Relaxed structures: Zn0.3125Cd0.6875Se/Hg0.4375Zn0.25Cd0.125Mg0.1875Se on InP(001)

Each layer is strained to the substrate's lattice, and an alloy is one quasirandom cell.

Bulk Hg0.4375Zn0.25Cd0.125Mg0.1875Se, strained in its (001) plane (2 Cd, 7 Hg, 3 Mg, 16 Se and 4 Zn atoms), relaxed in r2SCAN+rVV10:
32
Lattice="8.3226 0 0 0 8.3226 0 0 0 12.2316" pbc="T T T"
Cd 4.155 4.216 0.72
Hg 8.316 4.228 0.723
Zn 4.134 8.296 0.701
Hg 8.302 8.284 0.739
Se 6.089 8.241 2.2
Se 2.192 8.306 2.178
Se 2.085 4.156 2.341
Se 6.225 4.22 2.373
Hg 2.1 2.003 3.889
Hg 6.204 2.003 3.854
Hg 2.134 6.29 3.905
Mg 6.239 6.298 3.851
Se 8.274 6.385 5.397
Se 8.315 1.96 5.501
Se 4.264 6.31 5.469
Se 4.152 2.006 5.575
Hg 0.008 4.204 6.94
Mg 4.158 4.199 6.893
Zn 0.022 8.292 6.93
Zn 4.179 8.284 6.916
Se 2.102 8.182 8.286
Se 6.254 8.257 8.259
Se 6.146 4.218 8.459
Se 2.167 4.296 8.486
Hg 2.133 2.007 9.849
Cd 6.202 2.011 9.866
Zn 2.109 6.3 9.905
Mg 6.188 6.3 9.908
Se 0.055 6.264 11.237
Se 8.316 2.087 11.405
Se 4.085 6.371 11.396
Se 4.182 1.979 11.555

A superlattice of the two layers (18 Cd, 12 Hg, 4 Mg, 48 Se and 14 Zn atoms), relaxed in r2SCAN:
96
Lattice="8.3226 0 0 0 8.3226 0 0 0 36.5932" pbc="T T T"
Zn 8.275 4.142 0.727
Zn 4.202 0.028 0.771
Zn 8.28 0.022 0.763
Cd 4.217 4.156 0.75
Se 2.079 8.319 2.026
Se 1.968 4.171 2.103
Se 6.242 0.094 2.191
Se 6.361 4.063 2.276
Cd 2.073 2.061 3.659
Zn 6.268 2.055 3.691
Cd 2.056 6.269 3.672
Cd 6.253 6.263 3.746
Se 4.264 2.078 5.136
Se 8.231 2.061 5.164
Se 0.028 6.231 5.329
Se 4.122 6.236 5.298
Cd 0.015 0.043 6.841
Cd 4.129 0.052 6.835
Cd 4.134 4.1 6.843
Cd 0.018 4.087 6.852
Se 6.241 0.001 8.396
Se 6.238 4.154 8.421
Se 2.061 0.11 8.493
Se 2.075 4.03 8.518
Zn 2.049 2.055 9.987
Cd 6.282 2.065 10.01
Cd 2.036 6.243 9.987
Cd 6.277 6.252 9.995
Se 4.05 1.97 11.403
Se 0.113 2.089 11.533
Se 4.163 6.341 11.54
Se 8.309 6.227 11.67
Zn 0.007 0.038 12.933
Zn 4.145 0.039 12.904
Cd 4.154 4.108 12.924
Zn 0.007 4.117 12.976
Se 2.089 0.013 14.255
Se 6.225 0.135 14.272
Se 6.327 4.036 14.418
Se 1.988 4.152 14.4
Zn 6.226 2.039 15.85
Cd 6.228 6.294 15.801
Cd 2.093 2.031 15.945
Cd 2.107 6.294 15.911
Se 8.179 2.057 17.324
Se 4.298 1.984 17.404
Se 8.296 6.254 17.416
Se 4.2 6.337 17.503
Zn 4.211 0.031 18.896
Hg 8.272 0.03 19.034
Cd 4.224 4.131 18.961
Hg 8.266 4.129 18.986
Se 2.231 0.034 20.361
Se 2.099 4.119 20.526
Se 6.078 8.277 20.499
Se 6.223 4.194 20.679
Hg 2.141 6.29 22.049
Hg 2.115 2.002 22.135
Mg 6.23 6.299 22.106
Hg 6.205 2.003 22.188
Se 8.3 6.4 23.603
Se 4.236 6.297 23.692
Se 0.025 1.973 23.766
Se 4.133 2.003 23.858
Mg 4.144 4.205 25.146
Hg 0.016 4.242 25.179
Zn 0.029 8.288 25.168
Zn 4.178 8.256 25.161
Se 2.105 8.183 26.53
Se 6.258 8.255 26.495
Se 6.146 4.219 26.689
Se 2.168 4.302 26.737
Hg 2.139 2.006 28.091
Cd 6.196 2.014 28.11
Zn 2.119 6.311 28.147
Mg 6.2 6.297 28.136
Se 0.061 6.282 29.455
Se 8.318 2.104 29.643
Se 4.099 6.386 29.627
Se 4.178 1.979 29.814
Cd 4.138 4.236 31.186
Hg 0.016 4.26 31.176
Hg 0.006 8.298 31.196
Zn 4.132 8.292 31.197
Se 6.119 8.214 32.662
Se 2.181 8.266 32.686
Se 2.079 4.202 32.824
Se 6.232 4.259 32.803
Hg 6.251 2.025 34.227
Hg 2.046 2.02 34.327
Mg 6.262 6.287 34.333
Hg 2.06 6.281 34.492
Se 4.18 1.972 35.903
Se 4.28 6.373 35.929
Se 8.281 2.065 35.97
Se 8.207 6.259 36.009
